Relaxed structures: P63/m Ti3Se4(10-10) on P-4m2 Ga2AsP(100) [zincblende (110)]

2 cells of Ti3Se4(10-10) on 3 of Ga2AsP(100), with [0001] along [011]; the film is strained by −2.6% and −4.7% in the plane and +2.4% along its normal. The learned potential PET-MAD placed the film on the substrate, for up to three pairs of terminations. DFT then relaxed up to 6 Å on each side of the interface, with the rest of the substrate held and the rest of the film rigid, and the same atoms of each slab alone.

The strained slab of P63/m Ti3Se4(10-10) alone (32 Se and 24 Ti atoms), relaxed in r2SCAN+rVV10:
56
Lattice="3.9122 5.5611 0 -7.8245 5.5611 0 0 0 28.8" pbc="T T F"
Ti -2.13 1.903 6.523
Ti -0.381 4.4 6.523
Se -4.168 3.107 6.789
Se -2.2 5.917 6.794
Se 1.675 5.247 7.703
Se -0.169 2.388 7.901
Ti -2.275 3.873 8.398
Ti -0.369 6.688 8.438
Se -4.046 5.133 9.991
Se -2.095 7.917 9.978
Se -2.682 2.073 10.233
Se -0.721 4.862 10.233
Ti -0.17 2.385 10.528
Ti 1.771 5.174 10.509
Se -7.505 5.505 10.499
Se -5.537 8.302 10.5
Ti -5.624 4.168 11.68
Ti -3.668 6.948 11.679
Ti -2.589 4.098 11.833
Ti -0.639 6.883 11.828
Ti -0.229 0.338 12.976
Se -0.723 2.769 13.005
Ti 1.728 3.119 12.976
Se 1.233 5.549 13.005
Se -5.543 6.19 13.236
Se -3.587 8.971 13.236
Se -4.171 3.137 13.532
Se -2.215 5.918 13.532
Ti -5.926 4.38 15.023
Ti -3.97 7.161 15.023
Se -0.136 0.259 15.641
Se 1.82 3.04 15.641
Se -4.146 5.203 16.597
Se -2.189 7.983 16.597
Ti -6.182 6.639 17.218
Ti -4.226 9.419 17.218
Se -0.05 2.289 18.85
Se 1.906 5.07 18.85
Se -3.439 2.62 19.011
Se -6.496 4.78 18.978
Se -1.482 5.401 19.011
Se -4.54 7.56 18.978
Ti -3.975 5.079 19.195
Ti -2.019 7.859 19.195
Ti -1.678 1.361 20.538
Ti 0.278 4.142 20.538
Ti -6.368 6.773 20.602
Ti -4.412 9.553 20.602
Ti -3.987 2.994 21.379
Ti -2.031 5.775 21.379
Se -4.476 5.422 21.733
Se -2.52 8.203 21.733
Se -0.159 0.271 22.233
Se 1.797 3.052 22.233
Se -1.614 3.398 22.193
Se 0.342 6.178 22.193

The interface (18 As, 36 Ga, 18 P, 32 Se and 24 Ti atoms), relaxed in r2SCAN+rVV10:
128
Lattice="3.9122 5.5611 0 -7.8245 5.5611 0 0 0 53.76" pbc="T T F"
P -1.956 2.947 7.12
P 1.956 2.947 7.12
P -1.956 8.508 7.12
Ga -0.001 1.808 7.661
Ga -3.914 7.369 7.661
Ga -0.001 7.369 7.661
Ga -1.951 4.116 9.188
Ga 1.961 4.116 9.188
As -3.907 5.553 9.231
As 0.005 5.552 9.231
Ga -1.951 9.678 9.188
As -3.907 11.114 9.231
Ga 0.002 1.443 11.202
P -1.955 2.796 11.188
P 1.958 2.796 11.188
Ga -3.91 7.005 11.202
Ga 0.002 7.005 11.202
P -1.955 8.357 11.188
As 0 0 13.149
Ga -1.956 4.122 13.149
Ga 1.956 4.122 13.149
As -3.912 5.561 13.149
As 0 5.561 13.149
Ga -1.956 9.683 13.149
Ga 0 1.439 15.105
P -1.956 2.781 15.105
P 1.956 2.781 15.105
Ga -3.912 7 15.105
Ga 0 7 15.105
P -1.956 8.342 15.105
As 0 0 17.062
Ga -1.956 4.122 17.062
Ga 1.956 4.122 17.062
As -3.912 5.561 17.062
As 0 5.561 17.062
Ga -1.956 9.683 17.062
Ga 0 1.439 19.018
P -1.956 2.781 19.018
P 1.956 2.781 19.018
Ga -3.912 7 19.018
Ga 0 7 19.018
P -1.956 8.342 19.018
As 0 0 20.974
Ga -1.956 4.122 20.974
Ga 1.956 4.122 20.974
As -3.912 5.561 20.974
As 0 5.561 20.974
Ga -1.956 9.683 20.974
Ga 0 1.439 22.93
P -1.956 2.781 22.93
P 1.956 2.781 22.93
Ga -3.912 7 22.93
Ga 0 7 22.93
P -1.956 8.342 22.93
Ga -1.984 9.699 24.844
As 0 0.048 24.917
Ga -1.951 4.126 24.88
Ga 1.975 4.141 24.878
As -3.936 5.542 24.876
As 0.018 5.562 24.906
P -1.967 8.208 26.66
Ga -3.997 6.965 26.841
Ga 0.062 1.507 26.897
P -1.963 2.783 26.865
P 1.973 2.873 26.885
Ga 0.005 6.924 26.939
Ga -1.881 4.537 28.427
Ga 1.966 4.432 28.718
Ga -2.132 9.198 28.702
As -7.624 5.576 28.788
As -3.969 5.673 28.924
As 0 5.812 29.144
Ti -5.839 5.042 30.79
Ti -3.52 7.559 30.75
Se 2.284 3.376 31.094
Se -0.108 0.908 31.602
Se -3.921 5.726 32.339
Se -1.922 8.572 32.308
Ti -5.982 7.149 32.914
Ti -3.999 9.955 32.917
Se 0.096 2.882 34.431
Se 2.032 5.63 34.429
Se -6.362 5.369 34.727
Se -4.42 8.161 34.711
Se -3.364 3.253 34.963
Ti -3.873 5.687 34.996
Se -1.415 6.04 34.956
Ti -1.911 8.477 34.987
Ti -1.487 1.9 36.119
Ti 0.463 4.686 36.145
Ti -6.303 7.402 36.284
Ti -4.339 10.195 36.288
Ti -3.922 3.638 37.439
Ti -1.966 6.418 37.439
Se -4.417 6.068 37.468
Se -2.461 8.849 37.468
Se -1.413 3.929 37.699
Se 0.543 6.709 37.699
Se -0.04 0.876 37.995
Se 1.916 3.656 37.995
Ti -1.796 2.119 39.486
Ti 0.16 4.899 39.486
Se -3.83 3.559 40.104
Se -1.874 6.339 40.104
Se -0.015 2.941 41.06
Se 1.941 5.722 41.06
Ti -2.052 4.377 41.681
Ti -0.096 7.158 41.681
Se -3.744 5.589 43.313
Se -1.788 8.369 43.313
Se -2.366 2.518 43.441
Se -0.41 5.299 43.441
Se -7.133 5.92 43.475
Se -5.176 8.7 43.475
Ti 0.155 2.817 43.659
Ti 2.111 5.598 43.659
Ti -5.372 4.661 45.002
Ti -3.416 7.442 45.002
Ti -2.238 4.511 45.065
Ti -0.282 7.292 45.065
Ti 0.143 0.732 45.842
Ti 2.099 3.513 45.842
Se -0.345 3.161 46.197
Se 1.611 5.941 46.197
Se -3.853 3.571 46.696
Se -1.897 6.351 46.696
Se -5.308 6.697 46.656
Se -3.352 9.478 46.656

The interface (18 As, 36 Ga, 18 P, 32 Se and 24 Ti atoms), relaxed in r2SCAN+rVV10:
128
Lattice="3.9122 5.5611 0 -7.8245 5.5611 0 0 0 53.76" pbc="T T F"
As 0 0.17 6.833
As -3.912 5.731 6.833
As 0 5.731 6.833
Ga -5.869 4.547 7.568
Ga -1.956 4.547 7.568
Ga 1.956 4.547 7.568
Ga 0.007 1.435 8.954
Ga -3.906 6.996 8.954
Ga 0.007 6.996 8.954
P -1.951 2.784 9.102
P -5.863 8.345 9.102
P -1.951 8.345 9.102
As 0.004 0.038 10.994
As -3.908 5.599 10.994
As 0.004 5.599 10.994
Ga -1.952 4.15 11.052
Ga 1.96 4.15 11.052
Ga -1.952 9.711 11.052
Ga 0 1.439 12.979
P -1.956 2.781 12.979
P 1.956 2.781 12.979
Ga -3.912 7 12.979
Ga 0 7 12.979
P -1.956 8.342 12.979
As 0 0 14.935
Ga -1.956 4.122 14.935
Ga 1.956 4.122 14.935
As -3.912 5.561 14.935
As 0 5.561 14.935
Ga -1.956 9.683 14.935
Ga 0 1.439 16.892
P -1.956 2.781 16.892
P 1.956 2.781 16.892
Ga -3.912 7 16.892
Ga 0 7 16.892
P -1.956 8.342 16.892
As 0 0 18.848
Ga -1.956 4.122 18.848
Ga 1.956 4.122 18.848
As -3.912 5.561 18.848
As 0 5.561 18.848
Ga -1.956 9.683 18.848
Ga 0 1.439 20.804
P -1.956 2.781 20.804
P 1.956 2.781 20.804
Ga -3.912 7 20.804
Ga 0 7 20.804
P -1.956 8.342 20.804
As 0 0 22.76
Ga -1.956 4.122 22.76
Ga 1.956 4.122 22.76
As -3.912 5.561 22.76
As 0 5.561 22.76
Ga -1.956 9.683 22.76
Ga 0.001 1.45 24.714
P -1.961 2.786 24.705
P 1.961 2.8 24.75
Ga -3.916 7 24.717
Ga 0.002 6.997 24.71
P -1.957 8.338 24.691
Ga -1.964 4.093 26.691
As -3.921 5.537 26.681
As -0.004 5.524 26.673
As -7.805 5.552 26.686
Ga -1.955 9.652 26.661
Ga 1.967 4.129 26.756
Ga 0.008 7.334 28.234
Ga -0.002 1.788 28.277
Ga -3.905 7.287 28.33
P -1.955 2.933 28.74
P -1.945 8.485 28.683
P 1.964 2.927 28.829
Se -1.925 6.061 31.342
Se -5.303 6.347 31.33
Se -3.907 3.33 31.429
Se -3.339 9.213 31.433
Se 1.577 5.703 31.811
Se -0.412 2.888 31.854
Ti 2.062 3.244 31.875
Ti 0.127 0.459 32.115
Ti -2.266 4.251 33.033
Ti -0.326 7.013 33.005
Ti -3.469 7.175 33.009
Ti -5.431 4.395 33.091
Ti 2.044 5.358 34.343
Se -5.275 8.467 34.339
Ti 0.079 2.561 34.363
Se -7.199 5.666 34.504
Se -2.42 2.256 34.616
Se -0.45 5.034 34.621
Se -1.856 8.091 34.745
Se -3.797 5.347 34.75
Ti -2.078 4.099 36.381
Ti -0.121 6.879 36.381
Se -0.043 2.659 36.999
Se 1.913 5.439 36.999
Se -3.858 3.276 37.955
Se -1.902 6.057 37.955
Ti -1.821 1.84 38.576
Ti 0.135 4.621 38.576
Se -0.066 0.594 40.071
Se 1.891 3.375 40.071
Se -1.436 3.65 40.363
Se 0.52 6.431 40.363
Ti -3.946 3.36 40.623
Se -4.443 5.787 40.596
Ti -1.99 6.141 40.623
Se -2.487 8.568 40.596
Ti -6.322 7.135 41.765
Ti -4.366 9.916 41.765
Ti -1.487 1.609 41.945
Ti 0.469 4.39 41.945
Ti -3.852 5.384 43.047
Ti -1.896 8.165 43.047
Se -3.359 2.952 43.093
Se -1.403 5.732 43.093
Se -6.368 5.082 43.334
Se -4.412 7.862 43.334
Se 0.083 2.581 43.632
Se 2.039 5.362 43.632
Ti -5.998 6.901 45.154
Ti -4.042 9.681 45.154
Se -3.896 5.409 45.738
Se -1.94 8.19 45.738
Se -0.028 0.567 46.754
Se 1.928 3.347 46.754
Ti -5.921 4.758 46.974
Ti -3.965 7.538 46.974

The strained slab of P63/m Ti3Se4(10-10) alone (32 Se and 24 Ti atoms), relaxed in r2SCAN+rVV10:
56
Lattice="3.9122 5.5611 0 -7.8245 5.5611 0 0 0 28.8" pbc="T T F"
Se -3.872 3.293 6.585
Se -1.916 6.074 6.585
Se -5.303 6.402 6.578
Se -3.347 9.182 6.578
Se -0.361 2.88 7.076
Se 1.595 5.661 7.075
Ti 0.143 0.443 7.334
Ti 2.099 3.223 7.333
Ti -2.253 4.229 8.225
Ti -0.296 7.009 8.225
Ti -5.403 4.385 8.258
Ti -3.446 7.166 8.258
Ti 0.111 2.554 9.602
Ti 2.067 5.335 9.602
Se -7.171 5.651 9.717
Se -5.215 8.431 9.717
Se -2.394 2.246 9.841
Se -0.438 5.026 9.841
Se -3.779 5.317 9.951
Se -1.822 8.098 9.95
Ti -2.067 4.096 11.609
Ti -0.111 6.876 11.609
Se -0.033 2.656 12.227
Se 1.923 5.436 12.227
Se -3.847 3.273 13.182
Se -1.891 6.054 13.182
Ti -1.811 1.837 13.803
Ti 0.145 4.618 13.803
Se -0.055 0.591 15.298
Se 1.901 3.372 15.298
Se -1.426 3.647 15.59
Se 0.53 6.427 15.59
Ti -3.936 3.357 15.85
Se -4.433 5.784 15.823
Ti -1.98 6.138 15.85
Se -2.476 8.565 15.823
Ti -6.311 7.132 16.992
Ti -4.355 9.913 16.992
Ti -1.477 1.606 17.173
Ti 0.479 4.386 17.173
Se -3.349 2.949 18.321
Ti -3.842 5.381 18.274
Se -1.392 5.729 18.321
Ti -1.886 8.162 18.274
Se -6.357 5.079 18.561
Se -4.401 7.859 18.561
Se 0.093 2.578 18.859
Se 2.049 5.359 18.859
Ti -5.988 6.898 20.381
Ti -4.031 9.678 20.381
Se -3.885 5.406 20.966
Se -1.929 8.186 20.966
Se -0.018 0.564 21.981
Se 1.939 3.344 21.981
Ti -5.911 4.754 22.201
Ti -3.954 7.535 22.201
